Relaxed structures: R-3m PdCoO2(0001) on Fm-3m Yb(111)

7 cells of PdCoO2(0001) on 4 of Yb(111), with [5-4-10] along [10-1]; the film is strained by +1.5% and +1.5% in the plane and −0.4% along its normal. The learned potential PET-MAD placed the film on the substrate, for up to three pairs of terminations. DFT then relaxed up to 6 Å on each side of the interface, with the rest of the substrate held and the rest of the film rigid, and the same atoms of each slab alone.

The interface (14 Co, 28 O, 14 Pd and 16 Yb atoms), relaxed in r2SCAN+rVV10:
72
Lattice="7.5654 0 0 -3.7827 6.5518 0 0 0 34.56" pbc="T T F"
Yb -0.001 0.013 6.693
Yb 3.781 0.013 6.693
Yb -1.893 3.289 6.693
Yb 1.89 3.289 6.693
Yb 1.893 1.096 9.853
Yb 5.676 1.096 9.853
Yb 0.002 4.372 9.853
Yb 3.785 4.372 9.853
Yb -1.892 5.443 12.919
Yb 0.038 2.107 12.963
Yb 3.814 2.232 12.969
Yb 1.819 5.44 12.968
Yb 1.877 3.227 16.136
Yb 3.389 0.205 16.198
Yb -1.496 3.428 16.198
Yb 3.743 6.045 16.199
O -1.905 5.409 17.572
O 2.442 1.672 17.734
O 0.249 3.511 17.734
O 2.939 4.492 17.733
O -0.311 0.778 17.862
O 5.09 2.553 17.862
O 0.851 6.342 17.862
Co 1.339 0.424 18.796
Co 4.57 4.159 18.795
Co -0.28 5.09 18.795
Co 4.044 1.351 18.852
Co -0.83 2.284 18.852
Co 1.877 3.224 18.85
Co 2.416 6.039 18.852
O 2.947 0.084 19.734
O -1.379 3.868 19.734
O 4.062 5.721 19.734
O 5.659 1.04 19.796
O 0.816 1.966 19.764
O 3.496 2.935 19.763
O 1.318 4.772 19.763
Pd 2.954 0.095 21.755
Pd 5.66 1.041 21.778
Pd 0.806 1.969 21.765
Pd 3.501 2.924 21.765
Pd -1.371 3.857 21.755
Pd 1.326 4.78 21.765
Pd 4.049 5.721 21.755
O 2.96 0.106 23.751
O 5.661 1.042 23.751
O 0.798 1.978 23.751
O 3.5 2.913 23.751
O -1.363 3.849 23.751
O 1.338 4.785 23.751
O 4.04 5.721 23.751
Co -0.283 0.73 24.689
Co 2.419 1.666 24.689
Co 5.121 2.602 24.689
Co 0.257 3.538 24.689
Co 2.959 4.474 24.689
Co -1.904 5.41 24.689
Co 0.798 6.346 24.689
O 1.338 0.419 25.612
O 4.04 1.355 25.612
O -0.823 2.291 25.612
O 1.879 3.227 25.612
O 4.581 4.162 25.612
O -0.283 5.098 25.612
O 2.419 6.034 25.612
Pd 1.35 0.429 27.665
Pd 4.052 1.365 27.665
Pd -0.812 2.301 27.665
Pd 1.89 3.237 27.665
Pd 4.592 4.173 27.665
Pd -0.271 5.109 27.665
Pd 2.431 6.045 27.665

The strained slab of R-3m PdCoO2(0001) alone (14 Co, 28 O and 14 Pd atoms), relaxed in r2SCAN+rVV10:
56
Lattice="7.5654 0 0 -3.7827 6.5518 0 0 0 23.04" pbc="T T F"
O -0.285 0.717 6.652
O 2.417 1.652 6.652
O 5.118 2.589 6.652
O 0.255 3.524 6.653
O 2.957 4.46 6.652
O -1.906 5.396 6.652
O 0.796 6.332 6.652
Co 1.336 0.404 7.516
Co 4.038 1.34 7.516
Co -0.826 2.276 7.517
Co 1.876 3.212 7.516
Co 4.578 4.148 7.516
Co -0.285 5.084 7.516
Co 2.417 6.02 7.516
O 2.957 0.092 8.482
O 5.659 1.028 8.482
O 0.795 1.964 8.481
O 3.497 2.9 8.482
O -1.366 3.837 8.481
O 1.336 4.772 8.482
O 4.038 5.708 8.482
Pd 2.957 0.092 10.458
Pd 5.659 1.028 10.458
Pd 0.795 1.964 10.458
Pd 3.497 2.9 10.458
Pd -1.366 3.836 10.458
Pd 1.336 4.772 10.458
Pd 4.038 5.707 10.458
O 2.957 0.091 12.456
O 5.659 1.027 12.456
O 0.795 1.963 12.456
O 3.497 2.899 12.456
O -1.366 3.835 12.456
O 1.336 4.771 12.456
O 4.038 5.707 12.456
Co -0.286 0.715 13.394
Co 2.416 1.651 13.394
Co 5.118 2.587 13.394
Co 0.254 3.523 13.394
Co 2.956 4.459 13.394
Co -1.907 5.395 13.394
Co 0.795 6.331 13.394
O 1.336 0.404 14.317
O 4.038 1.34 14.317
O -0.826 2.276 14.317
O 1.876 3.212 14.317
O 4.578 4.148 14.317
O -0.286 5.084 14.317
O 2.416 6.02 14.317
Pd 1.347 0.415 16.371
Pd 4.049 1.351 16.371
Pd -0.814 2.287 16.371
Pd 1.888 3.223 16.371
Pd 4.59 4.159 16.371
Pd -0.274 5.095 16.371
Pd 2.428 6.03 16.371
